Relaxed structures: Fm-3m Al(100) on R-3m ScAlCO(01-12)

13 cells of Al(100) on 3 of ScAlCO(01-12), with [05-1] along [2-1-10]; the film is strained by +0.5% and −3.3% in the plane and +1.8% along its normal. The learned potential PET-MAD placed the film on the substrate, for up to three pairs of terminations. DFT then relaxed up to 6 Å on each side of the interface, with the rest of the substrate held and the rest of the film rigid, and the same atoms of each slab alone.

The interface (Al126C48O48Sc48), relaxed in r2SCAN+rVV10:
270
Lattice="9.8054 0 0 0 10.1924 0 0 0 48" pbc="T T F"
O 0 7.31 7.242
O 3.268 7.31 7.242
O 6.537 7.31 7.242
Al 0 9.09 7.15
Al 3.269 9.09 7.15
Al 6.537 9.09 7.15
C 1.634 9.965 7.602
C 4.902 9.965 7.602
C 8.171 9.965 7.602
Sc 3.267 1.524 8.278
Sc 6.535 1.524 8.278
Sc 9.804 1.524 8.278
Sc 1.634 6.602 8.291
Sc 4.902 6.602 8.291
Sc 8.171 6.602 8.291
C 1.634 2.939 8.929
C 4.902 2.939 8.929
C 8.171 2.939 8.929
O 0 5.702 9.372
O 3.268 5.702 9.372
O 6.537 5.702 9.372
Al 1.635 9.67 9.631
Al 4.903 9.67 9.631
Al 8.172 9.67 9.631
Al 3.267 3.886 9.667
Al 6.536 3.886 9.667
Al 9.804 3.886 9.667
O 1.633 7.838 9.945
O 4.902 7.838 9.945
O 8.17 7.838 9.945
C 0.001 0.344 10.37
C 3.269 0.344 10.37
C 6.538 0.344 10.37
Sc 1.634 1.984 11.055
Sc 4.903 1.984 11.055
Sc 8.171 1.984 11.055
Sc 0 6.981 11.066
Sc 3.268 6.981 11.066
Sc 6.537 6.981 11.066
C 0 3.585 11.699
C 3.269 3.585 11.699
C 6.537 3.585 11.699
O 1.635 6.244 12.168
O 4.903 6.244 12.168
O 8.172 6.244 12.168
Al 0 10.181 12.37
Al 3.268 10.181 12.37
Al 6.537 10.181 12.37
Al 1.634 4.44 12.491
Al 4.903 4.44 12.491
Al 8.171 4.44 12.491
O 0 8.38 12.709
O 3.268 8.38 12.709
O 6.537 8.38 12.709
C 1.634 0.864 13.165
C 4.903 0.864 13.165
C 8.171 0.864 13.165
Sc 0 2.476 13.821
Sc 3.268 2.476 13.821
Sc 6.537 2.476 13.821
Sc 1.634 7.572 13.821
Sc 4.903 7.572 13.821
Sc 8.171 7.572 13.821
C 1.634 4.088 14.478
C 4.903 4.088 14.478
C 8.171 4.088 14.478
O 0 6.764 14.934
O 3.268 6.764 14.934
O 6.537 6.764 14.934
Al 1.634 0.512 15.151
Al 4.903 0.512 15.151
Al 8.171 0.512 15.151
Al 0 4.964 15.273
Al 3.268 4.964 15.273
Al 6.537 4.964 15.273
O 1.634 8.904 15.491
O 4.903 8.904 15.491
O 8.171 8.904 15.491
C 0 1.388 15.947
C 3.268 1.388 15.947
C 6.537 1.388 15.947
Sc 1.634 3 16.603
Sc 4.903 3 16.603
Sc 8.171 3 16.603
Sc 0 8.096 16.603
Sc 3.268 8.096 16.603
Sc 6.537 8.096 16.603
C 0 4.612 17.259
C 3.268 4.612 17.259
C 6.537 4.612 17.259
O 1.634 7.288 17.715
O 4.903 7.288 17.715
O 8.171 7.288 17.715
Al 0 1.036 17.933
Al 3.268 1.036 17.933
Al 6.537 1.036 17.933
Al 1.634 5.488 18.055
Al 4.903 5.488 18.055
Al 8.171 5.488 18.055
O 0 9.428 18.272
O 3.268 9.428 18.272
O 6.537 9.428 18.272
C 1.634 1.912 18.728
C 4.903 1.912 18.728
C 8.171 1.912 18.728
Sc 0 3.524 19.385
Sc 3.268 3.524 19.385
Sc 6.537 3.524 19.385
Sc 1.634 8.62 19.385
Sc 4.903 8.62 19.385
Sc 8.171 8.62 19.385
C 1.634 5.136 20.041
C 4.903 5.136 20.041
C 8.171 5.136 20.041
O 0 7.812 20.497
O 3.268 7.812 20.497
O 6.537 7.812 20.497
Al 1.634 1.56 20.715
Al 4.903 1.56 20.715
Al 8.171 1.56 20.715
Al 0 6.012 20.836
Al 3.268 6.012 20.836
Al 6.537 6.012 20.836
O 1.634 9.952 21.054
O 4.903 9.952 21.054
O 8.171 9.952 21.054
C 0 2.436 21.51
C 3.268 2.436 21.51
C 6.537 2.436 21.51
Sc 1.634 4.048 22.166
Sc 4.903 4.048 22.166
Sc 8.171 4.048 22.166
Sc 0 9.144 22.166
Sc 3.268 9.144 22.166
Sc 6.537 9.144 22.166
C 0 5.66 22.823
C 3.268 5.66 22.823
C 6.537 5.66 22.823
O 1.634 8.336 23.279
O 4.903 8.336 23.279
O 8.171 8.336 23.279
Al 0.002 2.074 23.484
Al 3.264 2.071 23.484
Al 6.538 2.074 23.485
Al 1.634 6.538 23.614
Al 4.904 6.54 23.616
Al 8.169 6.538 23.605
O 0.005 0.278 23.84
O 3.265 0.274 23.835
O 6.539 0.276 23.837
C 1.641 3.01 24.247
C 8.172 2.986 24.249
C 4.894 2.974 24.27
Sc 3.269 4.573 24.913
Sc 6.538 4.566 24.913
Sc 9.799 4.567 24.904
Sc 1.623 9.609 24.972
Sc 8.172 9.631 24.986
Sc 4.915 9.663 24.965
C 1.634 6.178 25.632
C 4.908 6.163 25.633
C 8.164 6.166 25.599
O 3.301 8.834 26.044
O 6.536 8.881 26.113
O 9.777 8.859 26.051
Al 1.627 2.639 26.207
Al 4.915 2.61 26.242
Al 8.166 2.633 26.223
Al 9.776 7.052 26.347
Al 3.278 7.037 26.387
Al 6.555 7.062 26.359
O 1.69 0.869 26.461
O 8.158 0.858 26.545
O 4.894 0.833 26.576
C 0.003 3.487 27.026
C 6.534 3.505 27.025
C 3.262 3.504 27.073
Sc 3.238 0.005 27.723
Sc 0.06 0.401 27.715
Sc 8.172 4.918 27.715
Sc 1.566 4.996 27.73
Sc 4.959 4.962 27.718
Sc 6.543 0.33 27.764
C 9.764 6.631 28.349
O 1.525 9.369 28.34
C 6.589 6.695 28.353
C 3.262 6.756 28.428
O 4.999 9.381 28.719
O 8.223 9.49 28.718
Al 1.548 7.69 28.803
Al 3.158 2.751 28.922
Al 4.966 7.602 28.905
Al 8.202 7.694 28.945
Al 6.613 5.939 30.219
Al 9.719 5.926 30.299
Al 0.257 2.084 30.445
Al 3.179 6.562 30.515
Al 8.489 10.134 30.495
Al 4.805 3.962 30.582
Al 4.82 9.663 30.601
Al 6.322 1.632 30.734
Al 7.965 3.787 30.748
Al 2.604 0.813 30.769
Al 1.922 4.23 30.8
Al 1.049 8.477 31.203
Al 8.343 7.784 31.784
Al 5.314 7.403 32.057
Al 8.274 1.779 32.718
Al 6.71 9.686 32.682
Al 0.706 0.315 32.779
Al 4.474 1.055 32.809
Al 2.26 2.585 32.822
Al 9.772 4.132 32.755
Al 3.783 5.073 32.786
Al 1.396 6.477 32.834
Al 3.1 8.815 32.789
Al 5.962 3.347 32.862
Al 7.446 5.593 32.851
Al 7.118 7.699 34.681
Al 2.606 0.592 34.844
Al 0.346 2.219 34.822
Al 4.103 2.991 34.845
Al 5.604 5.376 34.845
Al 9.378 6.126 34.837
Al 3.385 6.949 34.818
Al 1.056 8.463 34.782
Al 4.9 9.261 34.827
Al 8.637 10.033 34.781
Al 6.387 1.405 34.853
Al 7.898 3.756 34.873
Al 1.862 4.571 34.852
Al 0.72 0.243 36.865
Al 4.491 1.028 36.865
Al 8.262 1.812 36.865
Al 2.228 2.596 36.865
Al 6 3.38 36.865
Al 9.771 4.164 36.865
Al 3.737 4.948 36.865
Al 7.508 5.732 36.865
Al 1.474 6.516 36.865
Al 5.245 7.3 36.865
Al 9.017 8.084 36.865
Al 2.983 8.868 36.865
Al 6.754 9.652 36.865
Al 2.607 0.637 38.903
Al 6.378 1.421 38.903
Al 0.344 2.205 38.903
Al 4.115 2.989 38.903
Al 7.887 3.773 38.903
Al 1.853 4.557 38.903
Al 5.624 5.341 38.903
Al 9.395 6.125 38.903
Al 3.361 6.909 38.903
Al 7.132 7.693 38.903
Al 1.098 8.477 38.903
Al 4.87 9.261 38.903
Al 8.641 10.045 38.903
Al 0.722 0.243 40.957
Al 4.493 1.028 40.957
Al 8.264 1.812 40.957
Al 2.23 2.596 40.957
Al 6.002 3.38 40.957
Al 9.773 4.164 40.957
Al 3.739 4.948 40.957
Al 7.51 5.732 40.957
Al 1.476 6.516 40.957
Al 5.247 7.3 40.957
Al 9.019 8.084 40.957
Al 2.984 8.868 40.957
Al 6.756 9.652 40.957

The strained slab of Fm-3m Al(100) alone (Al78), relaxed in r2SCAN+rVV10:
78
Lattice="9.8054 0 0 0 10.1924 0 0 0 24" pbc="T T F"
Al 2.586 0.654 6.993
Al 6.358 1.438 6.993
Al 0.324 2.222 6.993
Al 4.095 3.006 6.993
Al 7.866 3.791 6.993
Al 1.832 4.574 6.993
Al 5.603 5.359 6.993
Al 9.375 6.143 6.993
Al 3.341 6.927 6.993
Al 7.112 7.711 6.993
Al 1.078 8.495 6.993
Al 4.849 9.279 6.993
Al 8.62 10.063 6.993
Al 0.701 0.262 9.005
Al 4.472 1.046 9.005
Al 8.243 1.83 9.005
Al 2.209 2.614 9.005
Al 5.981 3.398 9.005
Al 9.752 4.182 9.005
Al 3.718 4.966 9.005
Al 7.489 5.75 9.005
Al 1.455 6.534 9.005
Al 5.226 7.318 9.005
Al 8.998 8.102 9.005
Al 2.963 8.887 9.005
Al 6.735 9.671 9.005
Al 2.586 0.654 11.023
Al 6.357 1.438 11.023
Al 0.323 2.222 11.023
Al 4.094 3.006 11.023
Al 7.866 3.79 11.023
Al 1.832 4.574 11.023
Al 5.603 5.358 11.023
Al 9.374 6.142 11.023
Al 3.34 6.926 11.023
Al 7.112 7.71 11.023
Al 1.077 8.494 11.023
Al 4.849 9.278 11.023
Al 8.62 10.062 11.023
Al 0.7 0.262 13.018
Al 4.471 1.046 13.018
Al 8.242 1.83 13.018
Al 2.208 2.614 13.018
Al 5.98 3.398 13.018
Al 9.751 4.182 13.018
Al 3.717 4.966 13.018
Al 7.488 5.75 13.018
Al 1.454 6.534 13.018
Al 5.226 7.318 13.018
Al 8.997 8.102 13.018
Al 2.963 8.886 13.018
Al 6.734 9.67 13.018
Al 2.587 0.655 15.056
Al 6.358 1.439 15.056
Al 0.324 2.223 15.056
Al 4.095 3.007 15.056
Al 7.867 3.791 15.056
Al 1.833 4.575 15.056
Al 5.604 5.359 15.056
Al 9.375 6.143 15.056
Al 3.341 6.927 15.056
Al 7.112 7.711 15.056
Al 1.078 8.495 15.056
Al 4.85 9.279 15.056
Al 8.621 10.063 15.056
Al 0.702 0.262 17.11
Al 4.473 1.046 17.11
Al 8.244 1.829 17.11
Al 2.21 2.614 17.11
Al 5.982 3.398 17.11
Al 9.753 4.182 17.11
Al 3.719 4.966 17.11
Al 7.49 5.75 17.11
Al 1.456 6.534 17.11
Al 5.227 7.318 17.11
Al 8.999 8.102 17.11
Al 2.965 8.886 17.11
Al 6.736 9.67 17.11
